Relaxed surfaces of EuBO3 (P21/c)

Miller indices refer to the conventional cell with roughly a = 6.2 Å, b = 5.0 Å, c = 8.1 Å, beta = 107.8°. A slab's termination, or an adsorbate's site, needn't be the most stable one. Unless it was free, the lattice is the bulk crystal's, which may come from another functional.

A (11-2) slab (16 B, 16 Eu and 48 O atoms, net moment 96 μB), relaxed in r2SCAN:
80
Lattice="8.2003 0 0 -0.1037 9.8239 0 0 0 26.373" pbc="T T F"
O 4.015 2.867 7.9
O 7.994 7.478 7.916
O 7.515 1.548 8.107
O 3.914 8.474 8.108
O 7.331 4 8.26
O 3.223 6.164 8.294
Eu 4.955 0.636 8.609
B 2.849 2.552 8.565
Eu 0.92 5.554 8.577
B 3.124 7.515 8.624
O 2.611 1.205 8.737
B 7.073 2.71 8.654
B 6.917 7.603 8.736
Eu 5.019 4.7 8.877
Eu 0.606 9.739 8.994
O 2.086 3.53 9.171
O 6.56 8.882 9.162
O 6.328 6.556 9.398
O 2.062 7.826 9.493
O 6.069 2.576 9.643
O 0.729 5.524 10.826
O 4.753 0.198 10.873
O 0.627 1.28 10.939
O 4.451 4.346 11.089
O 0.055 8.849 11.336
Eu 5.963 8.033 11.376
Eu 1.725 3.247 11.497
O 4.093 6.695 11.452
B 3.727 0.449 11.748
B 8.146 0.359 11.679
B 7.846 5.201 11.651
B 3.853 5.384 11.756
Eu 1.865 7.4 11.839
O 7.673 3.875 11.9
Eu 5.779 2.545 11.971
O 3.464 1.768 12.082
O 7.156 6.196 12.273
O 2.99 9.308 12.464
O 7.144 0.68 12.551
O 2.803 5.124 12.623
O 1.46 2.765 13.822
O 5.698 8.145 13.75
O 5.511 3.961 13.909
O 1.344 7.073 14.1
O 5.14 1.678 14.291
Eu 2.825 0.901 14.401
Eu 6.635 5.869 14.533
O 0.827 9.394 14.473
B 4.877 2.997 14.625
B 4.648 7.886 14.616
B 0.458 3.087 14.694
B 0.654 8.068 14.722
Eu 6.88 0.199 14.876
O 4.408 6.575 14.921
O 0.245 4.42 15.037
Eu 2.537 5.236 14.997
O 4.05 8.923 15.284
O 7.977 2.166 15.434
O 3.851 3.248 15.499
O 7.772 7.745 15.547
O 2.535 0.87 16.73
O 6.439 5.443 16.88
O 2.173 6.713 16.975
O 1.941 4.387 17.211
O 6.415 9.74 17.202
Eu 7.895 3.531 17.379
Eu 3.482 8.569 17.496
O 5.993 2.241 17.636
B 1.583 5.667 17.637
B 1.532 0.735 17.719
B 5.377 5.754 17.749
B 5.755 0.894 17.808
Eu 3.649 2.809 17.764
Eu 7.58 7.715 17.796
O 5.277 7.106 18.079
O 1.17 9.27 18.113
O 1.089 1.898 18.266
O 4.586 4.795 18.265
O 4.589 0.578 18.473
O 0.506 5.791 18.457

A (001) slab (8 B, 8 Eu and 24 O atoms, net moment 48 μB), relaxed in r2SCAN:
40
Lattice="5.1386 0 0 0 6.3906 0 0 0 31.7102" pbc="T T F"
O 0.023 1.88 8.53
B 3.928 2.055 9.058
O 3.083 0.971 9.239
O 3.528 3.299 9.558
Eu 1.433 2.335 10.099
Eu 3.87 5.5 10.555
O 0.939 4.579 10.703
O 4.941 1.162 11.452
O 2.622 1.574 11.962
B 1.223 4.884 12.022
B 3.953 1.737 12.242
O 2.528 4.994 12.42
O 0.187 5.224 12.858
O 4.388 2.334 13.39
Eu 1.134 0.958 13.653
Eu 3.765 4.307 14.39
O 1.819 2.926 14.663
O 2.695 6.344 15.092
O 5.009 0.246 15.535
B 1.432 3.502 15.831
B 3.706 0.497 15.879
O 0.129 3.753 16.175
O 2.443 4.045 16.618
O 3.32 1.072 17.047
Eu 1.374 6.083 17.32
Eu 4.005 3.041 18.057
O 0.751 1.665 18.32
O 4.952 5.166 18.853
O 2.61 5.395 19.29
B 1.185 2.262 19.468
O 2.517 2.425 19.748
B 3.916 5.505 19.688
O 0.197 2.837 20.259
O 4.2 5.81 21.007
Eu 1.268 4.889 21.155
Eu 3.706 1.664 21.611
O 1.611 0.7 22.152
O 2.056 3.028 22.471
B 1.21 1.944 22.652
O 5.115 2.119 23.18

A (012) slab (16 B, 16 Eu and 48 O atoms, net moment 96 μB), relaxed in r2SCAN with the first 34 atoms held:
80
Lattice="6.3906 0 0 -2.3917 12.6391 0 0 0 28.4165" pbc="T T F"
O 5.231 0.315 11.937
B 2.282 11.678 11.899
B 3.478 5.186 12.023
Eu 4.247 2.46 12.238
O -0.036 3.651 12.183
Eu 3.051 8.582 12.38
O -0.907 10.283 12.489
O 2.514 10.817 12.937
Eu -1.444 12.518 13.046
O 4.035 4.81 13.242
Eu -0.248 6 13.187
B 0.521 3.275 13.402
O -1.232 8.146 13.489
B -0.675 9.421 13.526
O 1.706 7.129 13.712
O 0.289 2.015 13.883
O 1.097 4.271 14.133
O 2.902 0.011 14.284
O 3.71 2.267 14.533
O -0.099 9.792 14.704
B 2.282 7.5 14.89
O 2.839 8.775 14.928
B 3.478 1.007 15.014
Eu 1.855 10.921 15.229
O 3.963 12.111 15.174
Eu 3.051 4.404 15.371
O -0.907 6.105 15.48
O 2.514 6.638 15.928
Eu -1.444 8.339 16.037
O 4.035 0.632 16.234
Eu -0.248 1.822 16.178
B -1.871 11.736 16.393
O 5.159 3.968 16.48
B -0.675 5.243 16.517
O 3.231 8.309 8.309
O 3.523 10.729 8.597
O 3.081 4.269 8.817
B 3.5 9.431 9.032
O 5.389 4.449 9.062
B 4.259 3.63 9.165
Eu 4.274 6.524 9.172
O -0.212 7.827 9.365
Eu 5.494 0.171 9.488
O 0.964 1.721 9.598
O 4.393 2.351 9.693
Eu 1.077 3.995 10.038
O 3.945 9.183 10.344
Eu -0.288 10.092 10.297
B 0.518 7.438 10.463
O -1.237 12.243 10.546
B 1.552 0.947 10.555
O 1.638 11.37 10.73
O 0.541 6.144 10.908
O 1.088 8.46 11.195
O 2.819 4.166 11.435
O 3.78 6.398 11.464
O 2.233 1.369 11.657
O 1.766 2.914 16.76
O 1.18 0.116 16.982
O 4.218 10.523 16.952
O 0.519 8.461 17.221
O 1.067 10.777 17.509
O -0.03 5.551 17.686
B 2.447 3.335 17.861
O 2.844 4.678 17.871
B 1.09 9.483 17.953
Eu 1.895 6.829 18.119
O 4.053 7.738 18.073
Eu 2.922 0.288 18.379
O 5.997 1.931 18.723
O 3.035 2.561 18.819
Eu 4.896 4.111 18.928
O 1.819 9.094 19.052
Eu 3.724 10.398 19.244
B 6.13 0.652 19.252
B 4.498 7.49 19.385
O 2.609 12.473 19.355
O 0.917 0.013 19.6
O 4.475 6.192 19.819
O -1.624 8.613 20.107

A (10-2) slab (12 B, 12 Eu and 36 O atoms, net moment 72 μB), relaxed in r2SCAN:
60
Lattice="5.1386 0 0 0 12.7305 0 0 0 25.4404" pbc="T T F"
O 2.415 1.575 7.842
O 0.154 7.94 7.842
B 1.364 2.456 8.044
B 1.205 8.822 8.044
O 0.137 1.876 8.159
O 2.432 8.241 8.159
O 1.694 3.758 8.35
O 0.876 10.123 8.35
Eu 1.173 6.03 8.604
Eu 1.396 12.395 8.604
O 4.297 5.032 9.251
O 3.411 11.398 9.251
Eu 3.671 2.768 9.507
Eu 4.037 9.133 9.507
B 3.908 6.078 10.056
B 3.8 12.444 10.056
O 2.81 0.627 10.388
O 2.598 6.294 10.362
O 4.898 6.992 10.388
O 5.11 12.659 10.362
O 0.078 2.76 11.371
O 2.491 9.126 11.371
O 2.392 3.279 11.518
O 0.177 9.644 11.518
B 1.087 3.68 11.658
B 1.483 10.045 11.658
Eu 1.231 0.733 12.188
O 0.694 4.846 12.24
Eu 1.339 7.098 12.188
O 1.875 11.211 12.24
O 3.263 6.118 13.2
O 4.445 12.484 13.2
Eu 3.908 3.866 13.252
Eu 3.8 10.231 13.252
B 4.052 0.92 13.783
B 3.656 7.285 13.783
O 2.747 1.32 13.922
O 4.961 7.685 13.922
O 5.061 1.839 14.069
O 2.647 8.204 14.069
O 2.328 3.972 15.053
O 0.029 4.67 15.078
O 0.241 10.338 15.053
O 2.541 11.036 15.078
B 1.338 4.886 15.384
B 1.231 11.251 15.384
Eu 1.467 1.831 15.933
Eu 1.102 8.197 15.933
O 1.728 5.932 16.19
O 0.842 12.297 16.19
Eu 3.742 4.935 16.836
Eu 3.966 11.3 16.836
O 3.445 0.841 17.09
O 4.263 7.207 17.09
O 5.002 2.723 17.281
O 2.706 9.088 17.281
B 3.774 2.143 17.396
B 3.934 8.508 17.396
O 2.723 3.024 17.599
O 4.985 9.389 17.599
